Relaxed structures: P63/mmc RhTe(10-10) on F-43m TiPtGe(110)

1 cell of RhTe(10-10) on 1 of TiPtGe(110), with [1-210] along [1-10]; the film is strained by +4.8% and +4.3% in the plane and −5.1% along its normal. The learned potential PET-MAD placed the film on the substrate, for up to three pairs of terminations. DFT then relaxed up to 6 Å on each side of the interface, with the rest of the substrate held and the rest of the film rigid, and the same atoms of each slab alone.

The interface (11 Ge, 11 Pt, 8 Rh, 8 Te and 11 Ti atoms), relaxed in r2SCAN+rVV10:
49
Lattice="4.1981 0 0 0 5.937 0 0 0 48" pbc="T T F"
Ge 0.001 2.986 6.711
Ti 0.003 5.911 6.803
Pt 2.1 4.435 6.876
Ti 2.1 2.956 8.832
Ge 2.1 0.022 8.871
Pt 4.197 1.472 8.867
Pt 2.098 4.459 10.936
Ti 0.001 0.004 10.951
Ge 0 2.973 10.951
Ge 2.099 0 13.035
Pt 0 1.484 13.035
Ti 2.099 2.969 13.035
Ti 0 0 15.135
Ge 0 2.969 15.135
Pt 2.099 4.453 15.135
Ge 2.099 0 17.234
Pt 0 1.484 17.234
Ti 2.099 2.969 17.234
Ti 0 0 19.333
Ge 0 2.969 19.333
Pt 2.099 4.453 19.333
Ge 2.099 0 21.432
Pt 0 1.484 21.432
Ti 2.099 2.969 21.432
Ge 4.197 2.969 23.53
Pt 2.098 4.451 23.517
Ti 4.197 5.934 23.526
Ge 2.097 0.027 25.573
Pt 4.196 1.479 25.631
Ti 2.097 2.949 25.633
Pt 2.096 4.468 27.568
Ti 4.195 0.029 27.73
Ge 4.195 2.998 27.788
Te 2.095 0.126 29.733
Rh 4.194 1.685 29.873
Rh 4.189 4.471 30.606
Te 2.09 3.03 31.485
Te 4.189 0.041 32.753
Rh 2.09 1.563 33.741
Rh 2.088 4.522 33.787
Te 4.188 3.03 34.808
Te 2.09 0.061 36.022
Rh 4.191 1.546 37.094
Rh 4.186 4.511 37.095
Te 2.089 3.028 38.029
Te 4.178 0.06 39.398
Rh 2.08 1.618 40.195
Rh 2.081 4.433 40.196
Te 4.174 3.028 41.336

The strained slab of P63/mmc RhTe(10-10) alone (8 Rh and 8 Te atoms), relaxed in r2SCAN+rVV10:
16
Lattice="4.1981 0 0 0 5.937 0 0 0 25.6" pbc="T T F"
Te 2.077 0.038 6.89
Rh 4.179 1.474 8.019
Rh 4.175 4.538 8.02
Te 2.078 3.006 8.833
Te 4.18 0.039 10.168
Rh 2.082 1.517 11.148
Rh 2.08 4.498 11.148
Te 4.182 3.008 12.191
Te 2.084 0.04 13.406
Rh 4.185 1.524 14.478
Rh 4.18 4.489 14.478
Te 2.082 3.006 15.413
Te 4.172 0.039 16.782
Rh 2.073 1.597 17.579
Rh 2.074 4.412 17.58
Te 4.167 3.006 18.72
